Relaxed structures from a DFT study of C on As's site at the coherent twin boundary on (111) in InAs (F-43m)

They can include metastable forms and reference structures, such as a clean host or a free molecule. Learned potentials proposed many of the starting structures, and made any amorphous part.

A guest at one site (As119CIn120, charge -1), relaxed in r2SCAN:
240
Lattice="12.9594 -7.4821 0 0 14.9643 0 0 0 35.287" pbc="T T T"
In 6.483 -3.741 0.011
In 10.81 -3.747 0.034
In 0.003 0.002 0.023
In 4.318 0.001 0.023
In 8.642 -0.002 0.011
In 2.16 3.738 0.023
In 6.47 3.735 0.034
In 10.797 3.741 0.011
In 0.002 7.485 0.011
In 4.319 7.485 0.011
In 8.638 7.48 0.011
In 2.16 11.235 0.034
As 10.825 -3.755 2.681
As 6.485 -3.742 2.652
As 0.003 0.002 2.666
As 4.318 0.002 2.666
As 8.644 -0.004 2.652
As 2.16 3.738 2.666
As 6.456 3.727 2.681
As 10.795 3.74 2.652
As 0.002 7.487 2.652
As 4.319 7.487 2.652
As 8.636 7.478 2.652
As 2.16 11.252 2.681
In 8.646 -4.991 3.541
In 10.806 -1.25 3.541
In 6.482 -1.248 3.54
In 8.635 2.491 3.541
In 2.161 6.237 3.54
In 6.475 6.232 3.541
In 10.799 6.234 3.54
In 0.001 9.983 3.541
In 4.32 9.983 3.541
In 2.161 -1.216 3.603
In 0.028 2.479 3.603
In 4.294 2.479 3.603
As 2.16 -1.173 6.249
As 6.479 -1.246 6.175
As 10.81 -1.249 6.18
As 0.064 2.457 6.249
As 4.257 2.457 6.249
As 8.633 2.487 6.18
As 12.958 2.504 6.18
As 2.161 6.233 6.175
As 6.471 6.233 6.18
As 10.802 6.236 6.175
As 4.323 9.986 6.18
As 8.647 9.969 6.18
In 10.818 -6.231 7.073
In 4.309 -2.481 7.073
In 8.641 -2.494 7.054
In 10.8 1.248 7.066
In 6.463 1.251 7.074
In 0.006 4.972 7.074
In 4.315 4.972 7.074
In 8.64 4.988 7.053
In 2.161 8.73 7.054
In 6.481 8.73 7.066
In 0.013 12.484 7.074
In 2.161 1.248 7.459
As 10.9 -6.223 9.719
As 8.651 -2.501 9.706
As 4.259 -2.414 9.719
C 2.161 1.247 9.699
As 10.8 1.247 9.718
As 6.38 1.26 9.719
As 0.039 4.895 9.719
As 4.281 4.895 9.719
As 8.628 4.981 9.705
As 2.16 8.742 9.706
As 6.48 8.729 9.718
As 0.061 12.55 9.719
In 2.159 -0.863 10.438
In 0.333 2.301 10.438
In 3.987 2.301 10.438
In 8.693 -5.01 10.563
In 10.845 -1.283 10.563
In 6.476 -1.246 10.551
In 8.586 2.472 10.563
In 2.159 6.231 10.551
In 6.434 6.199 10.563
In 10.802 6.237 10.551
In 0.008 10.033 10.563
In 4.311 10.033 10.563
As 2.161 -1.204 13.12
As 0.038 2.472 13.12
As 4.283 2.473 13.12
As 8.648 -4.994 13.211
As 10.809 -1.251 13.211
As 6.469 -1.241 13.208
As 8.632 2.488 13.211
As 2.16 6.223 13.208
As 6.471 6.231 13.211
As 10.811 6.241 13.208
As -0.001 9.986 13.211
As 4.321 9.986 13.211
In 10.843 -3.766 14.033
In 6.436 3.716 14.033
In 2.16 11.273 14.033
In 6.487 -3.733 14.08
In 0.024 0.014 14.079
In 4.296 0.014 14.08
In 8.636 -0.011 14.08
In 2.16 3.713 14.079
In 10.792 3.749 14.08
In 0.011 7.484 14.08
In 4.309 7.484 14.08
In 8.643 7.471 14.08
As 6.483 -3.741 16.734
As 10.814 -3.749 16.7
As 0.001 0.001 16.733
As 4.318 0.001 16.733
As 8.641 -0.003 16.734
As 2.16 3.739 16.733
As 6.466 3.733 16.7
As 10.796 3.741 16.734
As 0.001 7.485 16.734
As 4.318 7.485 16.734
As 8.638 7.479 16.734
As 2.16 11.239 16.7
In 10.801 -6.235 17.607
In 4.318 -2.493 17.608
In 8.654 -2.503 17.598
In 2.16 1.247 17.617
In 6.478 1.248 17.608
In 10.799 1.247 17.613
In 0 4.986 17.608
In 4.319 4.986 17.608
In 8.625 4.979 17.598
In 2.16 8.746 17.598
In 6.479 8.729 17.613
In 0.001 12.471 17.608
As 10.799 -6.235 20.262
As 4.319 -2.495 20.262
As 8.645 -2.498 20.255
As 2.16 1.247 20.269
As 6.48 1.247 20.262
As 10.799 1.247 20.266
As -0.001 4.988 20.262
As 4.32 4.988 20.262
As 8.634 4.984 20.255
As 2.16 8.735 20.255
As 6.479 8.729 20.266
As 0 12.469 20.262
In 8.64 -4.989 21.147
In 6.483 -1.25 21.138
In 10.799 -1.248 21.147
In -0.001 2.494 21.148
In 4.32 2.494 21.148
In 8.638 2.494 21.147
In 2.159 6.239 21.138
In 6.479 6.234 21.147
In 10.795 6.233 21.138
In 0 9.976 21.147
In 4.319 9.976 21.147
In 2.159 13.716 21.148
As 8.639 -4.989 23.797
As 2.16 -1.248 23.798
As 6.481 -1.248 23.791
As 10.799 -1.248 23.797
As -0.001 2.494 23.798
As 4.32 2.494 23.798
As 8.639 2.494 23.798
As 2.16 6.236 23.791
As 6.479 6.234 23.797
As 10.798 6.234 23.791
As 0 9.976 23.797
As 4.319 9.976 23.797
In 6.479 -3.741 24.687
In 10.799 -3.742 24.688
In 4.321 -0.002 24.686
In 8.638 -0.001 24.687
In 2.159 3.742 24.686
In 6.479 3.74 24.688
In 10.799 3.741 24.687
In 0 7.481 24.687
In 4.318 7.481 24.687
In 8.64 7.481 24.687
In 12.957 7.48 24.686
In 2.159 11.222 24.688
As 6.48 -3.741 27.346
As 10.8 -3.741 27.345
As 4.321 -0.001 27.346
As 8.639 -0.001 27.346
As 2.16 3.743 27.346
As 6.479 3.741 27.346
As 10.799 3.741 27.346
As 0.001 7.482 27.346
As 4.319 7.482 27.346
As 8.64 7.481 27.346
As 12.958 7.481 27.346
As 2.16 11.223 27.346
In 8.64 -4.988 28.232
In 2.16 -1.247 28.232
In 6.481 -1.247 28.236
In 10.8 -1.247 28.232
In 0.001 2.494 28.232
In 4.32 2.494 28.232
In 8.639 2.494 28.232
In 2.16 6.236 28.236
In 6.48 6.235 28.232
In 10.799 6.235 28.236
In 0 9.977 28.232
In 4.32 9.977 28.232
As 8.641 -4.989 30.878
As 2.16 -1.247 30.878
As 6.482 -1.249 30.884
As 10.801 -1.248 30.878
As 0 2.494 30.878
As 4.319 2.494 30.878
As 8.638 2.493 30.878
As 2.16 6.238 30.884
As 6.478 6.234 30.878
As 10.797 6.233 30.883
As 0 9.978 30.878
As 4.32 9.978 30.878
In 10.801 -6.235 31.77
In 4.319 -2.493 31.77
In 8.644 -2.497 31.772
In 2.16 1.247 31.768
In 6.479 1.247 31.77
In 10.8 1.247 31.764
In 0.001 4.987 31.77
In 4.319 4.987 31.77
In 8.636 4.985 31.772
In 2.16 8.734 31.772
In 6.48 8.729 31.764
In 0.001 12.471 31.77
As 10.801 -6.237 34.415
As 4.32 -2.492 34.416
As 8.65 -2.5 34.418
As 2.16 1.247 34.413
As 6.478 1.245 34.416
As 10.8 1.247 34.407
As 0.002 4.987 34.416
As 4.318 4.987 34.416
As 8.63 4.982 34.418
As 2.16 8.741 34.418
As 6.48 8.729 34.407
As 0 12.472 34.416

A guest at one site (As119CIn120, charge -1), relaxed in r2SCAN:
240
Lattice="12.9594 -7.4821 0 0 14.9643 0 0 0 35.287" pbc="T T T"
In 6.481 -3.736 0.015
In 10.805 -3.743 0.014
In 0.003 0.001 0.019
In 8.639 0.001 0.019
In 10.797 3.739 0.015
In 0.005 7.48 0.015
In 4.321 7.48 0.019
In 8.637 7.48 0.015
In 2.161 11.228 0.014
In 4.321 0.032 0.074
In 2.189 3.725 0.074
In 6.453 3.725 0.074
As 6.481 -3.738 2.655
As 10.803 -3.743 2.654
As 0.017 0.009 2.655
As 8.625 0.009 2.655
As 4.321 0.08 2.721
As 2.23 3.701 2.721
As 6.412 3.701 2.72
As 10.798 3.739 2.654
As 0.004 7.481 2.655
As 4.321 7.464 2.655
As 8.638 7.481 2.655
As 2.161 11.227 2.654
In 8.641 -4.988 3.538
In 2.187 -1.241 3.541
In 6.455 -1.241 3.541
In 10.788 -1.239 3.517
In 0.019 2.514 3.541
In 8.623 2.514 3.541
In 2.153 6.21 3.541
In 6.489 6.21 3.541
In 10.814 6.243 3.517
In 0.001 9.977 3.538
In 4.321 9.962 3.517
In 4.321 2.495 3.937
As 8.641 -4.988 6.181
As 2.194 -1.15 6.177
As 6.447 -1.151 6.177
As 10.791 -1.241 6.158
As 0.101 2.475 6.177
C 4.321 2.494 6.169
As 8.54 2.475 6.177
As 2.227 6.159 6.177
As 6.414 6.158 6.177
As 10.81 6.241 6.158
As 0.001 9.977 6.181
As 4.321 9.966 6.158
In 2.494 1.44 6.912
In 6.148 1.44 6.912
In 4.321 4.605 6.912
In 10.854 -6.218 7.03
In 4.321 -2.485 7.002
In 8.6 -2.455 7.03
In 10.748 1.264 7.03
In 0.008 4.985 7.002
In 8.634 4.985 7.002
In 2.174 8.676 7.03
In 6.468 8.676 7.03
In 0.042 12.509 7.03
As 2.206 1.274 9.607
As 6.433 1.274 9.607
As 4.32 4.934 9.607
As 10.813 -6.228 9.688
As 8.627 -2.486 9.688
As 12.953 -2.49 9.668
As 10.786 1.254 9.688
As 8.646 4.992 9.668
As 2.161 8.715 9.688
As 6.479 8.714 9.688
As 0.012 12.479 9.688
As 4.32 12.463 9.668
In 2.177 -1.21 10.522
In 6.462 -1.209 10.522
In 0.04 2.49 10.522
In 8.598 2.491 10.522
In 2.183 6.201 10.522
In 6.455 6.201 10.522
In 8.639 -4.988 10.551
In 10.797 -1.246 10.554
In 4.319 2.494 10.615
In 10.801 6.236 10.554
In -0.001 9.976 10.55
In 4.319 9.974 10.554
As 8.639 -4.988 13.203
As 2.163 -1.237 13.185
As 6.476 -1.237 13.185
As 10.798 -1.246 13.206
As 0.01 2.492 13.185
As 8.629 2.492 13.185
As 2.167 6.227 13.185
As 6.472 6.227 13.185
As 10.8 6.236 13.206
As 0 9.977 13.203
As 4.319 9.976 13.206
As 4.319 2.494 13.252
In 6.479 -3.731 14.073
In 10.808 -3.746 14.073
In 0.004 0.003 14.079
In 4.319 -0.007 14.096
In 8.634 0.003 14.079
In 2.153 3.745 14.096
In 6.485 3.745 14.096
In 10.79 3.736 14.073
In 0.008 7.477 14.073
In 4.319 7.476 14.079
In 8.63 7.477 14.073
In 2.159 11.233 14.073
As 6.479 -3.738 16.729
As 10.801 -3.742 16.729
As 0 0 16.733
As 4.319 -0.004 16.747
As 8.638 0.001 16.733
As 2.156 3.743 16.747
As 6.482 3.743 16.747
As 10.796 3.74 16.729
As 0.001 7.481 16.729
As 4.319 7.482 16.733
As 8.637 7.481 16.729
As 2.16 11.226 16.729
In 8.64 -2.495 17.614
In 12.955 -2.492 17.624
In 2.158 1.246 17.623
In 6.48 1.246 17.623
In 10.8 1.246 17.614
In 4.319 4.989 17.623
In 8.642 4.99 17.624
In 12.957 4.987 17.614
In 2.159 8.731 17.614
In 6.479 8.731 17.614
In 10.797 8.729 17.614
In 4.319 12.466 17.624
As 10.798 -6.235 20.267
As 8.639 -2.495 20.267
As 12.957 -2.493 20.275
As 2.158 1.247 20.274
As 6.48 1.247 20.274
As 10.799 1.247 20.267
As 4.319 4.989 20.274
As 8.641 4.989 20.275
As 2.159 8.73 20.267
As 6.479 8.73 20.267
As -0.001 12.47 20.267
As 4.319 12.468 20.275
In 8.639 -4.988 21.155
In 12.957 -4.989 21.157
In 6.48 -1.248 21.157
In 10.796 -1.246 21.157
In 4.319 2.494 21.158
In 8.64 2.493 21.157
In 2.159 6.237 21.157
In 6.479 6.237 21.157
In 10.801 6.236 21.157
In -0.001 9.976 21.155
In 4.319 9.973 21.157
In 2.157 13.716 21.157
As 8.639 -4.988 23.804
As 12.958 -4.989 23.805
As 2.158 -1.247 23.805
As 6.48 -1.247 23.805
As 10.798 -1.246 23.806
As 4.319 2.494 23.806
As 8.64 2.493 23.805
As 2.16 6.236 23.805
As 6.478 6.236 23.805
As 10.8 6.236 23.805
As -0.001 9.976 23.804
As 4.319 9.975 23.805
In 12.958 -7.483 24.702
In 6.478 -3.741 24.697
In 10.799 -3.741 24.697
In 4.319 -0.001 24.697
In 8.639 -0.001 24.702
In 2.158 3.741 24.697
In 6.479 3.741 24.697
In 10.798 3.741 24.697
In -0.001 7.482 24.697
In 4.319 7.482 24.702
In 8.639 7.482 24.697
In 2.159 11.223 24.697
As 6.48 -3.74 27.353
As 10.801 -3.742 27.353
As 4.32 0 27.353
As 8.642 -0.001 27.359
As 2.16 3.741 27.353
As 6.48 3.741 27.353
As 10.799 3.741 27.353
As 0.001 7.482 27.353
As 4.32 7.485 27.359
As 8.639 7.482 27.353
As 12.957 7.481 27.359
As 2.16 11.224 27.353
In 8.64 -4.988 28.24
In 2.161 -1.246 28.245
In 6.48 -1.246 28.245
In 10.804 -1.249 28.247
In 0.002 2.495 28.245
In 4.321 2.494 28.24
In 8.64 2.495 28.245
In 2.161 6.234 28.245
In 6.48 6.235 28.245
In 10.796 6.233 28.247
In 0.001 9.976 28.24
In 4.321 9.981 28.247
As 8.64 -4.988 30.883
As 10.81 -1.253 30.893
As 2.16 -1.245 30.889
As 6.48 -1.245 30.889
As 0.002 2.493 30.889
As 4.32 2.494 30.884
As 8.639 2.493 30.889
As 2.162 6.234 30.889
As 6.479 6.234 30.889
As 10.79 6.229 30.893
As 0.001 9.976 30.883
As 4.32 9.988 30.893
In 4.321 -2.482 31.795
In 8.643 -2.493 31.773
In 2.164 1.249 31.781
In 6.478 1.249 31.781
In 10.801 1.245 31.772
In 0.011 4.982 31.795
In 4.321 4.985 31.781
In 8.63 4.982 31.795
In 12.958 4.989 31.773
In 2.162 8.731 31.773
In 6.479 8.731 31.773
In 10.8 8.727 31.773
As 4.321 -2.466 34.442
As 8.644 -2.493 34.414
As 2.164 1.249 34.423
As 6.478 1.249 34.423
As 10.802 1.243 34.413
As 0.025 4.974 34.443
As 4.321 4.985 34.423
As 8.616 4.974 34.443
As 12.957 4.989 34.414
As 2.163 8.732 34.414
As 6.478 8.732 34.414
As 10.799 8.726 34.414

A guest at one site (As119CIn120, charge -1), relaxed in r2SCAN:
240
Lattice="12.9594 -7.4821 0 0 14.9643 0 0 0 35.287" pbc="T T T"
In 6.48 -3.738 0.011
In 10.803 -3.743 0.011
In 0 0 0.008
In 4.32 -0.001 0.007
In 8.64 0 0.008
In 2.159 3.742 0.007
In 6.481 3.742 0.007
In 10.797 3.739 0.011
In 0.003 7.481 0.011
In 4.32 7.482 0.008
In 8.637 7.481 0.01
In 2.16 11.227 0.01
As 6.48 -3.734 2.656
As 10.806 -3.745 2.656
As -0.001 0 2.653
As 4.32 -0.001 2.652
As 8.641 0 2.653
As 2.159 3.742 2.652
As 6.481 3.742 2.652
As 10.794 3.737 2.656
As 0.007 7.479 2.656
As 4.32 7.483 2.653
As 8.633 7.479 2.656
As 2.16 11.231 2.656
In 8.64 -4.988 3.538
In 10.802 -1.248 3.54
In 4.32 2.494 3.535
In 10.798 6.234 3.54
In 0.001 9.977 3.538
In 4.32 9.979 3.54
In 2.16 -1.239 3.554
In 6.481 -1.239 3.554
In 0.007 2.49 3.554
In 8.634 2.49 3.554
In 2.168 6.232 3.554
In 6.473 6.232 3.554
As 8.64 -4.988 6.178
As 2.163 -1.229 6.197
As 6.478 -1.229 6.197
As 10.803 -1.248 6.18
As 0.017 2.488 6.197
As 4.32 2.494 6.174
As 8.624 2.488 6.197
As 2.175 6.225 6.197
As 6.467 6.225 6.197
As 10.798 6.234 6.18
As 0.001 9.977 6.178
As 4.321 9.979 6.18
In 10.804 -6.233 7.071
In 4.321 -2.491 7.08
In 8.638 -2.491 7.071
In 10.797 1.249 7.071
In 2.186 1.262 7.129
In 6.456 1.262 7.129
In 0.003 4.988 7.08
In 4.321 4.96 7.129
In 8.639 4.988 7.08
In 2.162 8.726 7.071
In 6.48 8.726 7.071
In 0.004 12.473 7.071
As 10.803 -6.236 9.719
As 4.32 -2.476 9.725
As 8.64 -2.492 9.719
As 10.798 1.246 9.719
As 0.016 4.979 9.725
As 8.625 4.979 9.725
As 2.162 8.727 9.719
As 6.478 8.727 9.719
As 0.001 12.473 9.719
As 2.227 1.286 9.783
As 6.413 1.286 9.783
As 4.32 4.911 9.783
In 8.64 -4.989 10.599
In 10.813 -1.255 10.589
In 2.15 -1.223 10.607
In 6.49 -1.223 10.607
In 0.016 2.473 10.607
In 8.624 2.473 10.607
In 2.186 6.231 10.607
In 6.454 6.231 10.607
In 10.787 6.227 10.589
In 0 9.976 10.599
In 4.32 9.991 10.589
In 4.32 2.494 10.99
As 8.641 -4.989 13.242
As 10.809 -1.252 13.231
As 2.225 -1.169 13.243
As 6.417 -1.17 13.243
As 0.1 2.51 13.243
C 4.321 2.494 13.224
As 8.541 2.51 13.243
As 2.196 6.141 13.243
As 6.445 6.141 13.243
As 10.792 6.23 13.231
As 0.001 9.976 13.242
As 4.321 9.986 13.231
In 4.32 0.383 13.963
In 2.493 3.548 13.963
In 6.148 3.549 13.963
In 10.853 -3.761 14.088
In 6.471 -3.686 14.088
In 0.009 0.004 14.074
In 8.632 0.004 14.074
In 10.747 3.721 14.088
In 0.044 7.446 14.088
In 8.597 7.446 14.088
In 4.32 7.472 14.074
In 2.17 11.278 14.088
As 4.32 0.043 16.645
As 2.198 3.719 16.645
As 6.443 3.719 16.645
As 6.482 -3.732 16.737
As 10.807 -3.747 16.737
As 0.012 0.006 16.733
As 8.629 0.006 16.733
As 10.793 3.735 16.737
As 0.009 7.478 16.737
As 4.32 7.469 16.733
As 8.632 7.478 16.737
As 2.159 11.232 16.737
In 8.647 -2.486 17.606
In 4.32 -2.445 17.559
In 10.796 1.236 17.606
In 2.184 1.26 17.605
In 6.456 1.26 17.605
In 0.043 4.962 17.559
In 4.32 4.96 17.605
In 8.597 4.963 17.559
In 12.953 4.996 17.606
In 2.171 8.73 17.606
In 6.469 8.73 17.606
In 10.804 8.718 17.606
As 4.32 -2.478 20.226
As 0.015 4.979 20.226
As 8.626 4.979 20.226
As 8.643 -2.495 20.26
As 2.162 1.247 20.259
As 6.479 1.247 20.259
As 10.801 1.243 20.26
As 4.32 4.986 20.259
As 12.957 4.987 20.26
As 2.162 8.731 20.26
As 6.478 8.731 20.26
As 10.798 8.726 20.26
In 8.64 -4.989 21.138
In 10.814 -1.257 21.124
In 2.161 -1.247 21.134
In 6.478 -1.247 21.134
In 0.002 2.494 21.134
In 4.32 2.493 21.142
In 8.638 2.494 21.134
In 2.16 6.232 21.134
In 6.48 6.232 21.134
In 10.785 6.226 21.124
In 0 9.975 21.138
In 4.32 9.992 21.124
As 8.64 -4.989 23.79
As 10.805 -1.251 23.78
As 2.16 -1.249 23.787
As 6.479 -1.249 23.787
As 0 2.494 23.787
As 4.32 2.493 23.794
As 8.64 2.494 23.787
As 2.159 6.234 23.787
As 6.48 6.234 23.787
As 10.794 6.231 23.78
As 0 9.975 23.79
As 4.32 9.982 23.78
In 6.479 -3.742 24.677
In 10.799 -3.742 24.677
In 4.319 -0.002 24.679
In 8.643 -0.003 24.668
In 2.159 3.74 24.679
In 6.48 3.74 24.679
In 10.799 3.74 24.677
In 0 7.481 24.677
In 4.319 7.485 24.668
In 8.639 7.481 24.677
In 12.955 7.479 24.668
In 2.16 11.222 24.677
As 6.48 -3.742 27.338
As 10.799 -3.741 27.338
As 4.32 -0.001 27.339
As 8.641 -0.001 27.331
As 2.159 3.741 27.339
As 6.48 3.741 27.339
As 10.8 3.741 27.338
As 0 7.481 27.338
As 4.32 7.483 27.331
As 8.64 7.481 27.338
As 2.16 11.222 27.338
As -0.001 14.963 27.331
In 8.64 -4.988 28.222
In 2.158 -1.247 28.221
In 6.482 -1.247 28.221
In 10.799 -1.247 28.222
In 0 2.492 28.221
In 4.32 2.494 28.222
In 8.641 2.492 28.221
In 2.161 6.236 28.221
In 6.479 6.236 28.221
In 10.801 6.235 28.222
In 0 9.976 28.222
In 4.32 9.975 28.222
As 8.639 -4.989 30.871
As 2.158 -1.248 30.87
As 6.481 -1.248 30.87
As 10.799 -1.247 30.871
As -0.001 2.492 30.87
As 4.32 2.494 30.871
As 8.64 2.493 30.87
As 2.16 6.236 30.87
As 6.479 6.236 30.87
As 10.8 6.235 30.871
As 0 9.976 30.871
As 4.32 9.975 30.871
In 10.799 -6.236 31.76
In 4.32 -2.494 31.756
In 8.64 -2.495 31.76
In 2.16 1.247 31.758
In 6.48 1.247 31.758
In 10.8 1.247 31.76
In 0 4.988 31.756
In 4.32 4.988 31.758
In 8.639 4.988 31.756
In 2.16 8.73 31.76
In 6.48 8.73 31.76
In -0.001 12.47 31.76
As 4.32 -2.494 34.403
As 8.642 -2.495 34.407
As 2.16 1.247 34.405
As 6.48 1.247 34.405
As 10.801 1.245 34.407
As 0 4.988 34.403
As 4.32 4.988 34.405
As 8.639 4.988 34.403
As 12.957 4.987 34.407
As 2.16 8.731 34.407
As 6.479 8.731 34.407
As 10.798 8.728 34.407

A guest at one site (As119CIn120, charge -1), relaxed in r2SCAN:
240
Lattice="12.9594 -7.4821 0 0 14.9643 0 0 0 35.287" pbc="T T T"
In 10.791 -3.765 0.016
In 4.303 0.021 0.016
In 8.641 0.001 0.009
In 2.17 3.717 0.016
In 10.826 3.746 0.016
In 4.321 7.483 0.009
In 8.657 7.503 0.016
In 2.135 11.228 0.016
In 0.001 0.001 0.402
As 6.472 -3.736 2.639
C 0.001 0 2.636
As 6.489 3.747 2.639
As 0.001 7.473 2.639
As 10.865 -3.818 2.652
As 4.221 -0.017 2.653
As 8.641 0.001 2.652
As 2.096 3.664 2.652
As 10.835 3.836 2.653
As 4.321 7.483 2.652
As 8.74 7.465 2.653
As 2.126 11.318 2.653
In 1.829 -1.054 3.376
In 0.001 2.111 3.376
In 11.133 6.428 3.375
In 8.65 -4.992 3.481
In 10.81 -1.301 3.498
In 6.428 -1.227 3.498
In 4.313 2.49 3.481
In 8.684 2.531 3.498
In 2.151 6.18 3.498
In 6.534 6.255 3.498
In 0.001 9.987 3.481
In 4.278 10.013 3.498
As 8.653 -4.994 6.138
As 10.799 -1.256 6.146
As 2.123 -1.225 6.057
As 6.473 -1.241 6.146
As 0.001 2.451 6.057
As 4.309 2.488 6.138
As 8.649 2.498 6.146
As 2.162 6.226 6.146
As 6.488 6.242 6.146
As 10.838 6.257 6.057
As 0.001 9.991 6.138
As 4.312 9.98 6.146
In 10.824 -6.248 7.021
In 4.278 -2.469 6.973
In 8.633 -2.504 7.018
In 2.138 1.234 7.021
In 10.814 1.246 7.018
In 6.476 1.26 7.018
In 0.001 4.939 6.973
In 4.329 4.978 7.018
In 8.683 5.013 6.973
In 2.148 8.729 7.018
In 6.486 8.742 7.018
In 0.001 12.498 7.022
As 4.306 -2.485 9.649
As 0.001 4.972 9.649
As 8.655 4.997 9.649
As 10.8 -6.235 9.684
As 8.634 -2.493 9.681
As 2.161 1.248 9.684
As 10.803 1.242 9.681
As 6.484 1.252 9.681
As 4.326 4.989 9.681
As 2.158 8.724 9.681
As 6.477 8.735 9.681
As 0.001 12.47 9.685
In 10.806 -1.258 10.547
In 6.468 -1.247 10.547
In 8.646 2.505 10.547
In 2.154 6.225 10.547
In 6.492 6.235 10.547
In 4.314 9.987 10.547
In 8.639 -4.987 10.56
In 2.158 -1.245 10.564
In 0 2.491 10.564
In 4.321 2.495 10.56
In 10.802 6.237 10.564
In 0 9.975 10.56
As 8.64 -4.987 13.213
As 2.161 -1.247 13.215
As 6.476 -1.248 13.202
As 10.803 -1.25 13.202
As 0.001 2.495 13.215
As 4.321 2.495 13.212
As 8.641 2.498 13.202
As 2.158 6.232 13.202
As 6.484 6.235 13.202
As 10.8 6.235 13.215
As 0.001 9.976 13.212
As 4.319 9.98 13.202
In 6.478 -3.74 14.092
In 10.799 -3.74 14.095
In 0 0 14.096
In 4.321 0 14.095
In 8.64 0 14.08
In 2.161 3.742 14.095
In 6.482 3.742 14.092
In 10.8 3.74 14.095
In 0 7.48 14.092
In 4.32 7.482 14.08
In 8.639 7.483 14.095
In 2.16 11.222 14.095
As 6.479 -3.741 16.744
As 10.799 -3.74 16.746
As 0 0 16.747
As 4.321 0 16.746
As 8.64 0 16.735
As 2.161 3.742 16.746
As 6.481 3.742 16.744
As 10.8 3.74 16.746
As 0 7.481 16.744
As 4.32 7.482 16.735
As 8.639 7.482 16.746
As 2.16 11.223 16.746
In 10.799 -6.235 17.631
In 4.32 -2.494 17.631
In 8.639 -2.492 17.629
In 2.16 1.247 17.631
In 6.482 1.247 17.629
In 10.798 1.245 17.629
In 0 4.988 17.631
In 4.321 4.99 17.629
In 8.64 4.988 17.631
In 2.161 8.727 17.629
In 6.477 8.729 17.629
In 0 12.47 17.631
As 10.799 -6.235 20.28
As 4.32 -2.494 20.281
As 8.639 -2.493 20.279
As 2.16 1.247 20.28
As 6.481 1.247 20.279
As 10.798 1.246 20.279
As 0 4.988 20.281
As 4.32 4.989 20.279
As 8.639 4.988 20.281
As 2.161 8.728 20.279
As 6.478 8.729 20.279
As 0 12.47 20.28
In 8.638 -4.988 21.165
In 2.16 -1.247 21.168
In 6.479 -1.247 21.169
In 10.8 -1.248 21.169
In 0 2.494 21.168
In 4.32 2.494 21.165
In 8.639 2.494 21.169
In 2.159 6.235 21.169
In 6.48 6.235 21.169
In 10.799 6.235 21.168
In 0 9.975 21.165
In 4.319 9.976 21.169
As 8.64 -4.989 23.811
As 2.16 -1.247 23.813
As 6.479 -1.249 23.816
As 10.801 -1.247 23.816
As 0 2.494 23.813
As 4.319 2.493 23.811
As 8.639 2.495 23.816
As 2.158 6.235 23.816
As 6.48 6.234 23.816
As 10.799 6.235 23.813
As 0 9.977 23.811
As 4.321 9.977 23.816
In 6.483 -3.743 24.712
In 10.799 -3.742 24.709
In 0 0 24.707
In 4.318 0 24.709
In 8.639 0 24.706
In 2.16 3.74 24.709
In 6.476 3.739 24.712
In 10.8 3.741 24.71
In 0 7.486 24.712
In 4.319 7.482 24.706
In 8.64 7.482 24.71
In 2.158 11.223 24.709
As 6.49 -3.747 27.367
As 10.801 -3.742 27.363
As 0 0 27.36
As 4.318 -0.001 27.363
As 8.64 0 27.359
As 2.158 3.74 27.363
As 6.47 3.735 27.367
As 10.799 3.743 27.363
As 0 7.493 27.367
As 4.32 7.482 27.359
As 8.641 7.481 27.363
As 2.16 11.225 27.363
In 6.481 -1.249 28.248
In 10.802 -1.245 28.248
In 8.638 2.495 28.248
In 2.159 6.237 28.248
In 6.48 6.233 28.248
In 4.322 9.977 28.248
In 8.65 -4.994 28.269
In 2.158 -1.245 28.256
In 0 2.492 28.256
In 4.31 2.488 28.269
In 10.802 6.237 28.256
In 0.001 9.988 28.269
As 8.664 -5.002 30.915
As 6.481 -1.25 30.888
As 2.158 -1.246 30.898
As 10.802 -1.245 30.888
As 0 2.492 30.898
As 4.296 2.48 30.915
As 8.636 2.495 30.888
As 2.157 6.238 30.888
As 6.479 6.232 30.888
As 10.802 6.236 30.898
As 0 10.004 30.915
As 4.323 9.977 30.888
In 10.827 -6.251 31.833
In 4.319 -2.493 31.782
In 8.643 -2.496 31.775
In 2.133 1.231 31.833
In 6.476 1.246 31.775
In 10.801 1.252 31.775
In 0 4.987 31.782
In 4.317 4.986 31.775
In 8.641 4.989 31.782
In 2.16 8.733 31.775
In 6.484 8.728 31.775
In 0 12.502 31.833
As 4.305 -2.485 34.418
As 8.642 -2.496 34.415
As 6.477 1.246 34.415
As 10.801 1.25 34.415
As 0 4.971 34.418
As 4.318 4.986 34.415
As 8.655 4.997 34.418
As 2.16 8.732 34.415
As 6.483 8.729 34.415
As 10.867 -6.274 34.48
As 2.093 1.208 34.479
As 0 12.548 34.48
In 6.468 -3.733 35.283
In 6.493 3.748 35.283
In 0.001 7.469 35.283
